Relaxed structures from a DFT study of interstitial B in Si (Fd-3m)

They can include metastable forms and reference structures, such as a clean host or a free molecule. Learned potentials proposed many of the starting structures, and made any amorphous part.

A periodic cell (BSi216, charge -1), relaxed in HSE06:
217
Lattice="16.3327 0 0 0 0 16.3327 0 -16.3327 0" pbc="T T T"
Si 11.575 -15.652 0.67
Si 0.689 -15.645 0.688
Si 6.145 -15.644 0.693
Si 3.423 -12.917 0.711
Si 8.855 -12.928 0.681
Si 14.297 -12.922 0.69
Si 6.132 -10.202 0.687
Si 11.574 -10.209 0.68
Si 0.693 -10.149 0.74
Si 3.408 -7.469 0.688
Si 8.85 -7.482 0.679
Si 14.294 -7.475 0.668
Si 0.676 -4.757 0.67
Si 6.127 -4.753 0.68
Si 11.574 -4.758 0.663
Si 3.394 -2.036 0.671
Si 8.86 -2.033 0.661
Si 14.291 -2.038 0.668
Si 10.211 -14.296 2.038
Si 15.654 -14.29 2.048
Si 7.491 -11.57 2.046
Si 12.929 -11.572 2.047
Si 4.763 -8.843 2.046
Si 10.208 -8.85 2.039
Si 2.035 -6.114 2.043
Si 7.483 -6.124 2.038
Si 12.925 -6.127 2.027
Si 4.753 -3.398 2.036
Si 10.206 -3.405 2.025
Si 15.648 -3.399 2.034
Si 2.044 -0.679 2.046
Si 7.488 -0.685 2.038
Si 12.93 -0.683 2.034
Si 4.782 -14.288 2.06
Si 2.046 -11.558 2.063
Si 15.646 -8.815 2.074
Si 3.408 -15.653 3.407
Si 8.834 -15.653 3.391
Si 14.289 -15.658 3.402
Si 0.682 -12.932 3.413
Si 6.135 -12.926 3.42
Si 11.569 -12.935 3.406
Si 3.408 -10.201 3.42
Si 8.85 -10.21 3.407
Si 14.294 -10.221 3.414
Si 0.679 -7.47 3.419
Si 6.124 -7.483 3.406
Si 11.571 -7.492 3.398
Si 3.396 -4.755 3.405
Si 8.844 -4.763 3.395
Si 14.286 -4.773 3.387
Si 0.676 -2.042 3.403
Si 6.108 -2.037 3.403
Si 11.562 -2.047 3.389
Si 12.919 -3.42 4.741
Si 10.178 -0.692 4.736
Si 2.044 -14.298 4.767
Si 7.489 -14.296 4.776
Si 12.924 -14.303 4.765
Si 4.765 -11.569 4.778
Si 10.207 -11.578 4.769
Si 15.645 -11.597 4.789
Si 7.483 -8.851 4.765
Si 12.925 -8.862 4.762
Si 2.035 -8.846 4.775
Si 4.752 -6.126 4.763
Si 10.201 -6.133 4.756
Si 15.642 -6.125 4.764
Si 2.032 -3.402 4.771
Si 7.467 -3.409 4.753
Si 4.745 -0.685 4.786
Si 15.644 -0.689 4.767
Si 0.687 -15.663 6.125
Si 6.117 -15.653 6.134
Si 11.521 -15.66 6.083
Si 3.399 -12.936 6.133
Si 8.853 -12.938 6.139
Si 0.676 -10.219 6.132
Si 6.127 -10.209 6.137
Si 11.574 -10.226 6.131
Si 3.396 -7.484 6.134
Si 8.844 -7.494 6.126
Si 14.286 -7.503 6.116
Si 0.667 -4.773 6.116
Si 6.108 -4.765 6.124
Si 11.56 -4.775 6.114
Si 14.278 -2.077 6.103
Si 8.824 -2.049 6.11
Si 14.292 -12.981 6.163
Si 3.364 -2.034 6.159
Si 12.843 -0.736 7.396
Si 15.633 -14.389 7.528
Si 4.753 -14.297 7.501
Si 10.222 -14.295 7.497
Si 2.025 -11.589 7.497
Si 7.487 -11.576 7.494
Si 12.931 -11.594 7.496
Si 4.753 -8.853 7.491
Si 10.206 -8.864 7.484
Si 15.648 -8.855 7.49
Si 2.032 -6.118 7.487
Si 7.467 -6.136 7.48
Si 12.919 -6.149 7.469
Si 4.748 -3.4 7.489
Si 10.172 -3.425 7.464
Si 15.654 -3.417 7.472
Si 1.974 -0.698 7.542
Si 7.482 -0.683 7.489
Si 14.294 -15.92 8.779
Si 8.852 -15.657 8.848
Si 0.676 -7.486 8.847
Si 11.561 -7.5 8.842
Si 8.824 -4.779 8.84
Si 14.278 -4.787 8.812
Si 11.525 -2.071 8.818
Si 6.115 -2.04 8.849
Si 3.381 -15.66 8.857
Si 0.655 -12.957 8.855
Si 11.636 -12.994 8.876
Si 6.122 -12.932 8.857
Si 3.394 -10.218 8.853
Si 8.86 -10.228 8.856
Si 14.291 -10.222 8.851
Si 6.108 -7.486 8.852
Si 3.364 -4.73 8.855
Si 0.5 -1.984 8.906
B 15.292 -1.08 9.809
Si 13.076 -14.41 10.217
Si 7.492 -14.294 10.21
Si 2.098 -14.223 10.215
Si 10.242 -11.602 10.201
Si 15.659 -11.568 10.223
Si 4.787 -11.542 10.219
Si 7.488 -8.851 10.204
Si 12.93 -8.855 10.206
Si 2.044 -8.842 10.21
Si 10.178 -6.153 10.197
Si 4.745 -6.103 10.204
Si 15.644 -6.122 10.2
Si 12.843 -3.493 10.153
Si 7.482 -3.4 10.206
Si 1.974 -3.347 10.191
Si 4.757 -0.675 10.214
Si 10.216 -0.683 10.206
Si 15.189 -16.049 11.172
Si 14.294 -2.111 11.302
Si 11.611 -15.666 11.556
Si 6.126 -15.649 11.573
Si 3.436 -12.883 11.587
Si 8.865 -12.939 11.568
Si 14.334 -12.944 11.597
Si 0.689 -10.201 11.577
Si 6.145 -10.196 11.578
Si 11.575 -10.219 11.57
Si 3.408 -7.482 11.569
Si 8.834 -7.498 11.569
Si 14.289 -7.487 11.564
Si 0.687 -4.765 11.559
Si 6.117 -4.755 11.569
Si 11.521 -4.806 11.562
Si 3.381 -2.032 11.561
Si 8.852 -2.042 11.565
Si 0.937 -15.348 11.873
Si 15.633 -3.361 12.833
Si 13.075 -0.673 12.812
Si 4.771 -14.283 12.939
Si 10.236 -14.306 12.915
Si 7.503 -11.572 12.929
Si 12.948 -11.571 12.93
Si 10.211 -8.851 12.925
Si 4.782 -8.829 12.934
Si 15.654 -8.841 12.931
Si 2.044 -6.122 12.924
Si 7.489 -6.113 12.926
Si 12.924 -6.124 12.919
Si 4.753 -3.388 12.924
Si 10.222 -3.393 12.927
Si 7.492 -0.679 12.928
Si 2.062 -11.532 12.955
Si 2.098 -0.674 12.999
Si 15.738 -14.111 13.11
Si 14.292 -4.726 14.242
Si 11.636 -2.013 14.228
Si 8.865 -15.654 14.282
Si 3.436 -15.635 14.338
Si 14.334 -15.625 14.278
Si 6.138 -12.926 14.296
Si 11.583 -12.935 14.287
Si 3.423 -10.178 14.305
Si 8.855 -10.208 14.294
Si 14.297 -10.199 14.3
Si 0.682 -7.476 14.29
Si 6.135 -7.469 14.296
Si 11.569 -7.483 14.287
Si 3.399 -4.756 14.286
Si 8.853 -4.75 14.284
Si 0.655 -2.034 14.264
Si 6.122 -2.032 14.29
Si 0.73 -12.782 14.44
Si 7.503 -14.293 15.65
Si 12.948 -14.292 15.65
Si 10.219 -11.573 15.649
Si 10.207 -6.12 15.644
Si 15.645 -6.1 15.625
Si 2.026 -3.393 15.633
Si 7.487 -3.395 15.646
Si 12.931 -3.393 15.628
Si 10.242 -0.688 15.619
Si 2.062 -14.266 15.69
Si 4.773 -11.562 15.659
Si 15.653 -11.479 15.742
Si 2.046 -8.826 15.664
Si 7.491 -8.843 15.652
Si 12.929 -8.842 15.65
Si 4.765 -6.111 15.653
Si 4.787 -0.67 15.679
Si 15.659 -0.666 15.653

A periodic cell (BSi216, charge +1), relaxed in HSE06:
217
Lattice="16.3327 0 0 0 0 16.3327 0 -16.3327 0" pbc="T T T"
Si 0.686 -15.652 0.685
Si 6.123 -15.655 0.675
Si 11.571 -15.658 0.681
Si 3.412 -12.93 0.685
Si 8.848 -12.932 0.679
Si 14.297 -12.931 0.681
Si 0.684 -10.208 0.68
Si 6.128 -10.208 0.68
Si 11.572 -10.209 0.679
Si 3.404 -7.486 0.682
Si 8.848 -7.488 0.68
Si 14.295 -7.484 0.675
Si 0.682 -4.765 0.682
Si 6.126 -4.765 0.682
Si 11.569 -4.772 0.685
Si 3.405 -2.043 0.682
Si 8.847 -2.045 0.68
Si 14.291 -2.047 0.685
Si 4.77 -14.294 2.042
Si 10.21 -14.294 2.039
Si 15.656 -14.292 2.043
Si 2.044 -11.569 2.041
Si 7.488 -11.57 2.039
Si 12.933 -11.57 2.039
Si 4.766 -8.847 2.041
Si 10.209 -8.849 2.039
Si 15.656 -8.843 2.045
Si 2.043 -6.125 2.044
Si 7.487 -6.127 2.041
Si 12.933 -6.131 2.042
Si 4.764 -3.404 2.044
Si 10.209 -3.405 2.041
Si 15.655 -3.405 2.044
Si 2.045 -0.683 2.044
Si 7.482 -0.684 2.045
Si 12.932 -0.683 2.043
Si 3.408 -15.654 3.401
Si 8.853 -15.655 3.404
Si 14.295 -15.655 3.401
Si 0.684 -12.931 3.402
Si 6.127 -12.93 3.4
Si 11.571 -12.932 3.4
Si 3.404 -10.206 3.402
Si 8.848 -10.208 3.4
Si 14.295 -10.213 3.404
Si 0.681 -7.476 3.412
Si 6.125 -7.486 3.402
Si 11.57 -7.488 3.4
Si 3.401 -4.762 3.407
Si 8.845 -4.765 3.402
Si 14.294 -4.768 3.401
Si 0.682 -2.042 3.405
Si 6.115 -2.041 3.412
Si 11.57 -2.044 3.402
Si 2.051 -14.29 4.757
Si 7.486 -14.294 4.757
Si 12.934 -14.294 4.76
Si 4.767 -11.567 4.761
Si 10.209 -11.57 4.759
Si 15.656 -11.578 4.771
Si 2.043 -8.844 4.763
Si 7.487 -8.847 4.761
Si 12.933 -8.846 4.757
Si 4.764 -6.125 4.764
Si 10.206 -6.127 4.761
Si 15.655 -6.107 4.781
Si 2.04 -3.4 4.771
Si 7.483 -3.404 4.763
Si 12.929 -3.411 4.757
Si 4.747 -0.683 4.781
Si 10.218 -0.684 4.771
Si 15.653 -0.681 4.765
Si 0.697 -15.656 6.116
Si 6.127 -15.654 6.12
Si 11.585 -15.65 6.133
Si 3.408 -12.929 6.12
Si 8.843 -12.93 6.116
Si 14.289 -12.946 6.133
Si 0.682 -10.206 6.123
Si 6.126 -10.206 6.123
Si 11.569 -10.203 6.116
Si 3.401 -7.481 6.126
Si 8.845 -7.486 6.124
Si 14.294 -7.487 6.12
Si 6.121 -4.762 6.126
Si 11.569 -4.768 6.12
Si 14.296 -2.057 6.116
Si 8.846 -2.043 6.123
Si 0.679 -4.735 6.153
Si 3.374 -2.04 6.153
Si 4.771 -14.29 7.477
Si 10.199 -14.297 7.471
Si 15.685 -14.298 7.486
Si 2.05 -11.563 7.478
Si 7.486 -11.569 7.483
Si 12.937 -11.559 7.471
Si 4.764 -8.844 7.484
Si 10.209 -8.847 7.483
Si 15.655 -8.844 7.483
Si 2.04 -6.118 7.488
Si 7.483 -6.125 7.484
Si 12.929 -6.131 7.477
Si 4.757 -3.4 7.488
Si 10.203 -3.41 7.478
Si 15.653 -3.36 7.528
Si 2 -0.681 7.528
Si 7.484 -0.683 7.483
Si 12.938 -0.713 7.486
Si 14.409 -15.769 8.832
Si 3.412 -15.656 8.831
Si 8.842 -15.652 8.841
Si 0.686 -12.917 8.842
Si 6.125 -12.931 8.843
Si 11.556 -12.916 8.802
Si 3.405 -10.206 8.845
Si 8.847 -10.208 8.843
Si 14.291 -10.203 8.841
Si 0.682 -7.483 8.846
Si 6.115 -7.476 8.847
Si 11.57 -7.486 8.844
Si 8.846 -4.765 8.845
Si 14.296 -4.772 8.831
Si 3.374 -4.735 8.848
Si 6.123 -2.042 8.846
Si 11.556 -2.046 8.842
Si 0.56 -1.921 8.967
Si 2.041 -14.298 10.175
Si 7.485 -14.292 10.205
Si 12.936 -14.297 10.169
Si 4.757 -11.578 10.204
Si 10.211 -11.572 10.207
Si 15.658 -11.556 10.202
Si 2.045 -8.844 10.205
Si 7.482 -8.843 10.204
Si 12.932 -8.845 10.205
Si 4.747 -6.107 10.205
Si 10.218 -6.117 10.204
Si 15.653 -6.123 10.207
Si 2 -3.36 10.207
Si 7.484 -3.405 10.205
Si 12.938 -3.402 10.176
Si 4.763 -0.681 10.207
Si 10.195 -0.686 10.202
B 15.685 -0.712 10.176
Si 14.523 -15.883 11.338
Si 0.696 -15.769 11.452
Si 14.409 -2.056 11.452
Si 6.127 -15.655 11.566
Si 11.549 -15.656 11.565
Si 3.395 -12.946 11.571
Si 8.847 -12.931 11.563
Si 14.295 -12.91 11.565
Si 0.686 -10.203 11.569
Si 6.123 -10.213 11.565
Si 11.571 -10.207 11.563
Si 3.408 -7.487 11.566
Si 8.853 -7.484 11.565
Si 14.295 -7.487 11.566
Si 0.697 -4.772 11.565
Si 6.127 -4.768 11.567
Si 11.585 -4.755 11.571
Si 3.412 -2.057 11.565
Si 8.842 -2.047 11.569
Si 4.768 -14.294 12.926
Si 10.202 -14.287 12.934
Si 15.692 -14.296 12.924
Si 2.056 -11.559 12.923
Si 7.488 -11.57 12.927
Si 12.927 -11.562 12.934
Si 4.77 -8.846 12.927
Si 10.21 -8.849 12.927
Si 15.656 -8.845 12.929
Si 2.051 -6.131 12.931
Si 7.486 -6.131 12.927
Si 12.934 -6.128 12.926
Si 4.771 -3.411 12.931
Si 10.199 -3.417 12.923
Si 15.685 -3.402 12.922
Si 2.041 -0.713 12.922
Si 7.485 -0.684 12.929
Si 12.936 -0.719 12.924
Si 8.847 -15.658 14.289
Si 14.295 -15.656 14.311
Si 3.395 -15.65 14.275
Si 0.726 -12.916 14.305
Si 6.128 -12.932 14.289
Si 11.569 -12.93 14.291
Si 3.412 -10.203 14.291
Si 8.848 -10.209 14.289
Si 14.297 -10.207 14.289
Si 0.684 -7.486 14.29
Si 6.127 -7.488 14.291
Si 11.571 -7.488 14.289
Si 3.408 -4.768 14.291
Si 8.843 -4.772 14.291
Si 14.289 -4.755 14.275
Si 11.556 -2.086 14.305
Si 0.686 -2.046 14.304
Si 6.125 -2.045 14.29
Si 15.654 -11.572 15.649
Si 15.656 -6.117 15.643
Si 4.757 -0.684 15.643
Si 10.211 -0.681 15.649
Si 2.056 -14.297 15.661
Si 7.488 -14.294 15.651
Si 12.927 -14.287 15.659
Si 4.768 -11.57 15.651
Si 10.208 -11.569 15.652
Si 2.044 -8.847 15.651
Si 7.488 -8.849 15.651
Si 12.933 -8.849 15.651
Si 4.767 -6.127 15.654
Si 10.209 -6.129 15.651
Si 2.05 -3.41 15.657
Si 7.486 -3.405 15.651
Si 12.937 -3.417 15.661
Si 15.658 -0.686 15.665

A periodic cell (BSi216, net moment 1 μB), relaxed in HSE06:
217
Lattice="16.3327 0 0 0 0 16.3327 0 -16.3327 0" pbc="T T T"
Si 11.571 -15.652 0.676
Si 0.689 -15.646 0.689
Si 6.138 -15.647 0.686
Si 3.422 -12.919 0.704
Si 8.852 -12.929 0.681
Si 14.296 -12.924 0.688
Si 0.691 -10.165 0.723
Si 6.131 -10.203 0.685
Si 11.573 -10.208 0.68
Si 3.408 -7.474 0.685
Si 8.85 -7.483 0.679
Si 14.294 -7.478 0.671
Si 0.678 -4.76 0.675
Si 6.128 -4.756 0.68
Si 11.572 -4.762 0.67
Si 3.398 -2.038 0.675
Si 8.854 -2.036 0.666
Si 14.29 -2.041 0.675
Si 10.209 -14.294 2.041
Si 15.654 -14.29 2.046
Si 7.49 -11.569 2.044
Si 12.929 -11.57 2.046
Si 4.765 -8.844 2.044
Si 10.208 -8.849 2.039
Si 2.039 -6.118 2.043
Si 7.484 -6.124 2.038
Si 12.927 -6.128 2.031
Si 4.759 -3.4 2.037
Si 10.205 -3.404 2.029
Si 15.651 -3.402 2.037
Si 2.045 -0.68 2.045
Si 7.488 -0.683 2.042
Si 12.929 -0.682 2.037
Si 4.781 -14.289 2.054
Si 2.046 -11.56 2.056
Si 15.649 -8.823 2.065
Si 3.411 -15.653 3.403
Si 8.841 -15.652 3.4
Si 14.29 -15.656 3.4
Si 0.683 -12.93 3.408
Si 6.134 -12.927 3.415
Si 11.569 -12.933 3.406
Si 3.408 -10.203 3.414
Si 8.85 -10.209 3.405
Si 14.294 -10.217 3.41
Si 0.681 -7.474 3.414
Si 6.125 -7.484 3.404
Si 11.57 -7.49 3.398
Si 3.401 -4.758 3.403
Si 8.844 -4.763 3.397
Si 14.289 -4.772 3.389
Si 0.679 -2.043 3.401
Si 6.111 -2.038 3.405
Si 11.562 -2.045 3.391
Si 12.919 -3.419 4.741
Si 2.05 -14.293 4.758
Si 7.488 -14.294 4.773
Si 12.929 -14.299 4.763
Si 4.767 -11.568 4.773
Si 10.207 -11.574 4.767
Si 15.65 -11.588 4.78
Si 12.927 -8.857 4.76
Si 2.039 -8.845 4.77
Si 7.484 -8.85 4.764
Si 4.758 -6.125 4.762
Si 10.202 -6.132 4.756
Si 15.646 -6.125 4.763
Si 2.037 -3.402 4.767
Si 7.473 -3.407 4.756
Si 4.746 -0.684 4.783
Si 10.194 -0.689 4.751
Si 15.647 -0.686 4.761
Si 0.694 -15.661 6.112
Si 6.118 -15.653 6.131
Si 11.548 -15.655 6.105
Si 14.292 -12.963 6.149
Si 3.402 -12.933 6.128
Si 8.851 -12.936 6.134
Si 0.678 -10.213 6.128
Si 6.128 -10.209 6.132
Si 11.572 -10.218 6.126
Si 3.401 -7.485 6.13
Si 8.844 -7.491 6.125
Si 14.289 -7.499 6.116
Si 0.678 -4.773 6.115
Si 6.114 -4.764 6.124
Si 11.562 -4.773 6.115
Si 14.285 -2.074 6.099
Si 8.83 -2.045 6.115
Si 3.37 -2.038 6.154
Si 12.876 -0.742 7.428
Si 4.753 -14.296 7.494
Si 10.217 -14.294 7.493
Si 15.665 -14.348 7.5
Si 2.035 -11.578 7.488
Si 7.486 -11.575 7.492
Si 12.933 -11.58 7.489
Si 4.759 -8.851 7.488
Si 10.205 -8.859 7.484
Si 15.651 -8.851 7.486
Si 2.037 -6.121 7.486
Si 7.473 -6.132 7.481
Si 12.919 -6.147 7.469
Si 4.753 -3.4 7.488
Si 10.18 -3.421 7.467
Si 15.649 -3.422 7.466
Si 1.981 -0.693 7.529
Si 7.481 -0.682 7.487
Si 14.332 -15.842 8.775
Si 8.846 -15.653 8.845
Si 3.398 -10.213 8.85
Si 14.29 -10.213 8.847
Si 0.679 -7.487 8.845
Si 6.111 -7.483 8.85
Si 11.562 -7.497 8.843
Si 8.83 -4.774 8.843
Si 14.285 -4.789 8.814
Si 11.526 -2.061 8.827
Si 6.117 -2.04 8.848
Si 3.384 -15.662 8.851
Si 11.613 -12.965 8.856
Si 0.666 -12.937 8.852
Si 6.12 -12.933 8.853
Si 8.854 -10.222 8.852
Si 3.37 -4.734 8.85
Si 0.523 -1.996 8.892
B 15.358 -1.041 9.848
Si 12.875 -3.461 10.147
Si 13.029 -14.371 10.21
Si 7.487 -14.292 10.209
Si 2.072 -14.246 10.205
Si 4.775 -11.555 10.215
Si 10.231 -11.591 10.204
Si 15.657 -11.56 10.217
Si 12.929 -8.851 10.206
Si 2.045 -8.843 10.208
Si 7.488 -8.847 10.205
Si 4.746 -6.105 10.204
Si 10.194 -6.137 10.199
Si 15.647 -6.127 10.202
Si 1.981 -3.359 10.195
Si 7.481 -3.401 10.206
Si 4.757 -0.677 10.211
Si 10.203 -0.681 10.207
Si 14.937 -16.008 11.214
Si 14.332 -2.113 11.379
Si 6.124 -15.651 11.57
Si 11.589 -15.663 11.558
Si 3.421 -12.904 11.585
Si 8.858 -12.936 11.566
Si 14.321 -12.925 11.59
Si 0.689 -10.199 11.575
Si 6.138 -10.202 11.574
Si 11.571 -10.212 11.568
Si 3.411 -7.485 11.568
Si 8.841 -7.489 11.568
Si 14.29 -7.488 11.565
Si 0.694 -4.777 11.56
Si 6.118 -4.757 11.568
Si 11.548 -4.783 11.566
Si 3.384 -2.037 11.559
Si 8.846 -2.043 11.568
Si 0.83 -15.455 11.765
Si 13.029 -0.678 12.85
Si 4.771 -14.285 12.935
Si 10.223 -14.301 12.92
Si 7.498 -11.571 12.929
Si 12.936 -11.565 12.933
Si 2.062 -11.536 12.947
Si 4.781 -8.834 12.932
Si 10.209 -8.847 12.927
Si 15.654 -8.842 12.931
Si 2.05 -6.13 12.928
Si 7.488 -6.115 12.926
Si 12.929 -6.125 12.922
Si 4.753 -3.394 12.924
Si 10.217 -3.395 12.927
Si 15.665 -3.388 12.873
Si 7.487 -0.679 12.928
Si 2.072 -0.683 12.974
Si 15.718 -14.143 13.077
Si 8.858 -15.654 14.285
Si 3.42 -15.636 14.317
Si 14.321 -15.631 14.296
Si 6.135 -12.926 14.295
Si 11.575 -12.933 14.288
Si 3.422 -10.183 14.301
Si 8.852 -10.207 14.292
Si 14.296 -10.2 14.297
Si 0.683 -7.48 14.29
Si 6.134 -7.473 14.294
Si 11.569 -7.483 14.288
Si 3.402 -4.76 14.288
Si 8.851 -4.754 14.285
Si 14.291 -4.739 14.258
Si 0.666 -2.036 14.284
Si 6.12 -2.035 14.288
Si 11.613 -2.032 14.256
Si 0.733 -12.811 14.409
Si 10.207 -6.121 15.646
Si 15.65 -6.108 15.633
Si 2.035 -3.4 15.643
Si 7.486 -3.396 15.645
Si 12.933 -3.4 15.64
Si 10.231 -0.684 15.63
Si 2.062 -14.274 15.685
Si 7.498 -14.292 15.65
Si 12.936 -14.288 15.655
Si 4.773 -11.563 15.657
Si 10.214 -11.57 15.65
Si 15.65 -11.502 15.718
Si 2.046 -8.832 15.66
Si 7.49 -8.844 15.652
Si 12.929 -8.842 15.65
Si 4.767 -6.115 15.653
Si 4.775 -0.673 15.666
Si 15.657 -0.671 15.661
